Relaxed surfaces of La4Ni3Ru (Pmm2)

Miller indices refer to the conventional cell with roughly a = 3.9 Å, b = 4.3 Å, c = 11.0 Å. A slab's termination, or an adsorbate's site, needn't be the most stable one. Unless it was free, the lattice is the bulk crystal's, which may come from another functional.

A (001) slab (La4Ni3Ru), relaxed in RPBE with the first 4 atoms held:
8
Lattice="3.9911 0 0 0 4.2819 0 0 0 24.2199" pbc="T T F"
Ni 0 0 10.073
La 1.996 2.141 10.93
La 0 0 13.409
Ru 1.996 2.141 14.019
La 1.996 0 7.849
Ni 0 2.141 8.664
Ni 1.996 0 15.67
La 0 2.141 16.409

A (001) slab (La4Ni3Ru), relaxed in RPBE with the first 4 atoms held:
8
Lattice="3.9911 0 0 0 4.2819 0 0 0 24.2199" pbc="T T F"
La 1.996 0 6.599
Ni 0 2.141 7.414
Ni 0 0 8.823
La 1.996 2.141 9.68
La 0 0 12.205
Ru 1.996 2.141 12.952
Ni 1.996 0 14.48
La 0 2.141 15.268

A (001) slab (La4Ni3Ru), relaxed in RPBE with the first 4 atoms held:
8
Lattice="3.9911 0 0 0 4.2819 0 0 0 24.2199" pbc="T T F"
La 0 2.141 6.561
Ni 1.996 0 7.3
Ru 1.996 2.141 8.951
La 0 0 9.561
La 1.996 2.141 12.081
Ni 0 0 13.021
Ni 0 2.141 14.364
La 1.996 0 15.204

A (001) slab with CO added as an adsorbate (CLa8Ni6ORu2), relaxed in RPBE with the first 8 atoms held:
18
Lattice="3.9911 4.2819 0 -3.9911 4.2819 0 0 0 24.2199" pbc="T T F"
La 0 2.141 6.561
La 0 6.423 6.561
Ni -1.996 4.282 7.3
Ni 1.996 4.282 7.3
Ru -1.996 2.141 8.951
Ru 1.996 2.141 8.951
La 0 0 9.561
La 0 4.282 9.561
La -1.982 2.149 12.095
La 1.97 2.132 12.114
Ni -0.062 0.106 12.994
Ni -0.012 4.321 13.093
Ni -0.093 6.585 14.235
Ni 0.006 2.17 14.327
La -1.983 4.212 15.426
La 1.889 4.289 15.392
C 0.138 6.302 15.999
O -0.104 5.276 16.786

A (001) slab with CO added as an adsorbate (CLa8Ni6ORu2), relaxed in RPBE with the first 8 atoms held:
18
Lattice="3.9911 4.2819 0 -3.9911 4.2819 0 0 0 24.2199" pbc="T T F"
La -1.996 4.282 6.599
La 1.996 4.282 6.599
Ni 0 2.141 7.414
Ni 0 6.423 7.414
Ni 0 0 8.823
Ni 0 4.282 8.823
La -1.996 2.141 9.68
La 1.996 2.141 9.68
La -3.933 4.282 12.238
La -0.059 4.282 12.238
Ru -1.996 2.232 13.025
Ru -1.996 6.332 13.025
Ni 1.996 4.282 14.38
Ni -1.996 4.282 14.762
La 0 2.141 15.289
La 0 6.423 15.289
C -1.996 4.282 16.497
O -1.996 4.282 17.704
